Relaxed structures from a DFT study of NH2 adsorbed on Mo(110) precovered with 7.1 CO per nm²

They can include metastable forms and reference structures, such as a clean host or a free molecule. Learned potentials proposed many of the starting structures, and made any amorphous part.

A slab (C8H2Mo64NO8), relaxed in rev-vdW-DF2 with the first 32 atoms held:
83
Lattice="10.9074 0 0 -3.6358 10.2836 0 0 0 22.5" pbc="T T F"
Mo 0 0 6
Mo 2.727 0 6
Mo 5.454 0 6
Mo 8.181 0 6
Mo -0.909 2.571 6
Mo 1.818 2.571 6
Mo 4.545 2.571 6
Mo 7.272 2.571 6
Mo -1.818 5.142 6
Mo 0.909 5.142 6
Mo 3.636 5.142 6
Mo 6.363 5.142 6
Mo -2.727 7.713 6
Mo 0 7.713 6
Mo 2.727 7.713 6
Mo 5.454 7.713 6
Mo 0.909 1.285 8.226
Mo 3.636 1.285 8.226
Mo 6.363 1.285 8.226
Mo 9.089 1.285 8.226
Mo 0 3.856 8.226
Mo 2.727 3.856 8.226
Mo 5.454 3.856 8.226
Mo 8.181 3.856 8.226
Mo -0.909 6.427 8.226
Mo 1.818 6.427 8.226
Mo 4.545 6.427 8.226
Mo 7.272 6.427 8.226
Mo -1.818 8.998 8.226
Mo 0.909 8.998 8.226
Mo 3.636 8.998 8.226
Mo 6.363 8.998 8.226
Mo 5.437 0.013 10.437
Mo 7.269 2.571 10.438
Mo -1.8 5.121 10.426
Mo 6.386 5.165 10.44
Mo 0.005 7.718 10.426
Mo -0.892 10.277 10.444
Mo 0.028 0.021 10.454
Mo 1.821 2.565 10.479
Mo 4.543 2.565 10.474
Mo 9.984 2.58 10.461
Mo 0.92 5.149 10.472
Mo 3.626 5.134 10.491
Mo -2.723 7.702 10.466
Mo 2.723 7.717 10.478
Mo 5.456 7.717 10.45
Mo 4.517 10.262 10.456
Mo 0.922 1.263 12.593
Mo -0.02 3.84 12.642
Mo -0.873 6.404 12.645
Mo 4.582 6.441 12.611
Mo 7.287 6.404 12.591
Mo 3.607 9.015 12.619
Mo 3.615 1.293 12.661
Mo 6.4 1.262 12.711
Mo 9.113 1.337 12.695
Mo 5.429 3.799 12.696
Mo 2.709 3.916 12.705
Mo 8.135 3.882 12.693
Mo 1.781 6.418 12.733
Mo 6.327 8.942 12.688
Mo -1.823 8.988 12.708
Mo 0.927 8.979 12.652
C 10.051 2.389 14.114
C 4.503 2.746 14.12
C 5.367 7.917 14.11
C 7.321 4.566 14.423
N 2.265 5.195 14.411
C -2.585 9.693 14.443
C 7.142 0.636 14.492
C -1.192 6.678 14.638
C 0.681 9.174 14.673
O 3.85 2.02 14.876
O -0.227 3.138 14.87
O 4.771 7.163 14.88
H 1.479 4.94 15.02
H 3.071 5.424 15.004
O 7.027 4.898 15.507
O -2.847 10.025 15.534
O 7.411 0.341 15.589
O -1.337 6.757 15.784
O 0.601 9.267 15.821

A slab (C8H2Mo64NO8), relaxed in rev-vdW-DF2 with the first 32 atoms held:
83
Lattice="10.9074 0 0 -3.6358 10.2836 0 0 0 22.5" pbc="T T F"
Mo 0 0 6
Mo 2.727 0 6
Mo 5.454 0 6
Mo 8.181 0 6
Mo -0.909 2.571 6
Mo 1.818 2.571 6
Mo 4.545 2.571 6
Mo 7.272 2.571 6
Mo -1.818 5.142 6
Mo 0.909 5.142 6
Mo 3.636 5.142 6
Mo 6.363 5.142 6
Mo -2.727 7.713 6
Mo 0 7.713 6
Mo 2.727 7.713 6
Mo 5.454 7.713 6
Mo 0.909 1.285 8.226
Mo 3.636 1.285 8.226
Mo 6.363 1.285 8.226
Mo 9.089 1.285 8.226
Mo 0 3.856 8.226
Mo 2.727 3.856 8.226
Mo 5.454 3.856 8.226
Mo 8.181 3.856 8.226
Mo -0.909 6.427 8.226
Mo 1.818 6.427 8.226
Mo 4.545 6.427 8.226
Mo 7.272 6.427 8.226
Mo -1.818 8.998 8.226
Mo 0.909 8.998 8.226
Mo 3.636 8.998 8.226
Mo 6.363 8.998 8.226
Mo -0.893 2.588 10.443
Mo -1.798 5.14 10.436
Mo 3.608 5.13 10.417
Mo 5.474 7.736 10.428
Mo 4.517 10.275 10.442
Mo 2.686 0.006 10.464
Mo 5.438 0.021 10.477
Mo 10.875 0.01 10.482
Mo 7.293 2.543 10.472
Mo 1.811 2.563 10.451
Mo 4.549 2.55 10.478
Mo 0.906 5.142 10.461
Mo 6.364 5.142 10.502
Mo -2.717 7.697 10.476
Mo 0.034 7.708 10.461
Mo 2.753 7.702 10.478
Mo 0.009 3.861 12.624
Mo 2.726 3.858 12.592
Mo 5.472 3.886 12.563
Mo 7.292 6.437 12.612
Mo -1.82 8.985 12.606
Mo 0.894 9.008 12.562
Mo 3.627 9.034 12.609
Mo 6.355 8.967 12.615
Mo 0.938 1.248 12.717
Mo 3.659 1.319 12.703
Mo 6.314 1.262 12.702
Mo 8.175 3.844 12.701
Mo -0.895 6.417 12.694
Mo 1.835 6.461 12.726
Mo 9.072 1.282 12.8
Mo 4.553 6.427 12.785
C 3.715 5.19 14.148
C 10.034 2.404 14.199
C 5.533 7.44 14.249
C 8.083 0.268 14.262
C 1.808 0.498 14.396
N 4.977 1.349 14.402
C 7.156 4.15 14.415
C -1.811 6.99 14.409
C 1.201 7.403 14.4
H 5.026 0.548 15.045
H 4.912 2.189 14.993
O -0.442 3.005 15.146
O 3.359 4.476 15.059
O 5.908 7.879 15.288
O 4.072 10.114 15.304
O 1.009 7.952 15.423
O 2.109 0.174 15.485
O 6.679 4.238 15.484
O -2.151 7.226 15.503

A slab (C8H2Mo64NO8), relaxed in rev-vdW-DF2 with the first 32 atoms held:
83
Lattice="10.9074 0 0 -3.6358 10.2836 0 0 0 22.5" pbc="T T F"
Mo 0 0 6
Mo 2.727 0 6
Mo 5.454 0 6
Mo 8.181 0 6
Mo -0.909 2.571 6
Mo 1.818 2.571 6
Mo 4.545 2.571 6
Mo 7.272 2.571 6
Mo -1.818 5.142 6
Mo 0.909 5.142 6
Mo 3.636 5.142 6
Mo 6.363 5.142 6
Mo -2.727 7.713 6
Mo 0 7.713 6
Mo 2.727 7.713 6
Mo 5.454 7.713 6
Mo 0.909 1.285 8.226
Mo 3.636 1.285 8.226
Mo 6.363 1.285 8.226
Mo 9.089 1.285 8.226
Mo 0 3.856 8.226
Mo 2.727 3.856 8.226
Mo 5.454 3.856 8.226
Mo 8.181 3.856 8.226
Mo -0.909 6.427 8.226
Mo 1.818 6.427 8.226
Mo 4.545 6.427 8.226
Mo 7.272 6.427 8.226
Mo -1.818 8.998 8.226
Mo 0.909 8.998 8.226
Mo 3.636 8.998 8.226
Mo 6.363 8.998 8.226
Mo 5.447 0.012 10.439
Mo 7.281 2.572 10.443
Mo -1.791 5.128 10.423
Mo 6.401 5.159 10.427
Mo 0.009 7.722 10.413
Mo 5.413 7.704 10.42
Mo 4.519 10.277 10.421
Mo -0.909 2.571 10.473
Mo 1.817 2.559 10.458
Mo 4.548 2.567 10.471
Mo 0.922 5.147 10.475
Mo 3.624 5.123 10.507
Mo 2.713 7.712 10.474
Mo 8.169 7.725 10.479
Mo -0.915 10.272 10.48
Mo 7.26 10.282 10.485
Mo 3.626 1.311 12.63
Mo 0.012 3.824 12.629
Mo -0.89 6.446 12.635
Mo 4.654 6.422 12.576
Mo 7.267 6.424 12.579
Mo 6.352 9.028 12.647
Mo 0.907 1.261 12.657
Mo 6.403 1.287 12.719
Mo 9.08 1.376 12.723
Mo 5.445 3.793 12.697
Mo 2.725 3.915 12.711
Mo 8.146 3.896 12.693
Mo 1.761 6.418 12.712
Mo -1.717 8.975 12.688
Mo 0.941 8.977 12.664
Mo 3.615 9.025 12.703
C -3.385 9.762 14.032
C 9.949 2.509 14.136
C 4.514 2.739 14.122
C 4.244 7.923 14.234
C 7.329 4.589 14.421
N 2.288 5.21 14.393
C 7.096 0.745 14.553
O -2.355 10.255 14.572
C -0.912 6.435 14.671
C 0.658 9.177 14.679
O 3.875 2.018 14.889
O -0.367 3.25 14.921
H 1.511 4.944 15.01
H 3.09 5.462 14.986
O 4.554 7.108 15.062
O 7.046 4.908 15.511
O 7.321 0.593 15.686
O -0.916 6.415 15.828
O 0.541 9.265 15.824

A slab (C8H2Mo64NO8), relaxed in rev-vdW-DF2 with the first 32 atoms held:
83
Lattice="10.9074 0 0 -3.6358 10.2836 0 0 0 22.5" pbc="T T F"
Mo 0 0 6
Mo 2.727 0 6
Mo 5.454 0 6
Mo 8.181 0 6
Mo -0.909 2.571 6
Mo 1.818 2.571 6
Mo 4.545 2.571 6
Mo 7.272 2.571 6
Mo -1.818 5.142 6
Mo 0.909 5.142 6
Mo 3.636 5.142 6
Mo 6.363 5.142 6
Mo -2.727 7.713 6
Mo 0 7.713 6
Mo 2.727 7.713 6
Mo 5.454 7.713 6
Mo 0.909 1.285 8.226
Mo 3.636 1.285 8.226
Mo 6.363 1.285 8.226
Mo 9.089 1.285 8.226
Mo 0 3.856 8.226
Mo 2.727 3.856 8.226
Mo 5.454 3.856 8.226
Mo 8.181 3.856 8.226
Mo -0.909 6.427 8.226
Mo 1.818 6.427 8.226
Mo 4.545 6.427 8.226
Mo 7.272 6.427 8.226
Mo -1.818 8.998 8.226
Mo 0.909 8.998 8.226
Mo 3.636 8.998 8.226
Mo 6.363 8.998 8.226
Mo 2.721 0.011 10.444
Mo 8.193 0.038 10.435
Mo 1.804 2.54 10.43
Mo 7.266 2.563 10.429
Mo -1.797 5.172 10.443
Mo 3.657 5.165 10.435
Mo 2.708 7.687 10.424
Mo 8.17 7.706 10.423
Mo 5.454 0.01 10.519
Mo -0.915 2.593 10.495
Mo 4.537 2.564 10.511
Mo 0.924 5.124 10.491
Mo 6.376 5.107 10.472
Mo -0.004 7.727 10.468
Mo 5.46 7.724 10.509
Mo 7.274 10.271 10.477
Mo 0.935 1.277 12.617
Mo 9.065 1.267 12.618
Mo 0.015 3.854 12.628
Mo 5.466 3.886 12.605
Mo -0.915 6.429 12.606
Mo 1.815 6.447 12.616
Mo 4.553 6.393 12.627
Mo 0.883 8.963 12.572
Mo 6.379 9 12.622
Mo 3.641 1.303 12.711
Mo 6.323 1.268 12.718
Mo 7.275 6.457 12.706
Mo -1.81 9.023 12.668
Mo 2.735 3.85 12.758
Mo 8.189 3.853 12.767
Mo 3.632 8.989 12.76
C 1.748 2.789 14.204
C -1.629 4.859 14.199
C 2.635 7.976 14.21
C 4.617 10.048 14.197
C 3.72 4.818 14.255
N 4.947 1.139 14.391
C 7.135 3.299 14.394
C 6.59 7.186 14.466
C -0.963 8.935 14.508
H 4.992 0.288 14.964
H 4.931 1.927 15.053
O 8.675 0.23 15.216
O 1.362 2.345 15.246
O 2.23 7.538 15.245
O 4.078 5.187 15.325
O -1.249 5.257 15.259
O 6.725 3.17 15.492
O 6.314 7.506 15.554
O -0.53 8.936 15.592
